Relaxed structures from a DFT study of the gas-phase oxidative addition CoCl2 + NH3 → CoH(NH2)Cl2

They can include metastable forms and fragments. Learned potentials proposed many of the starting structures.

A free molecule (2 Cl, 1 Co, 3 H and 1 N atoms, doublet), relaxed in ωB97X-D3(BJ):
7
pbc="F F F"
Co -0.437 0.718 0.147
Cl -1.811 0.611 -1.462
Cl 0.648 1.456 1.81
H 0.691 0.77 -0.72
N 0.092 -0.904 0.164
H -0.104 -1.5 -0.633
H 0.921 -1.151 0.694

The reactants' complex (2 Cl, 1 Co, 3 H and 1 N atoms, quartet), relaxed in ωB97X-D3(BJ):
7
pbc="F F F"
Co 0.453 -0.011 1.122
Cl -1.163 -0.964 2.195
Cl 2.395 0.911 0.962
N -0.315 0.016 -0.821
H -1.195 0.524 -0.848
H 0.333 0.454 -1.469
H -0.506 -0.93 -1.142
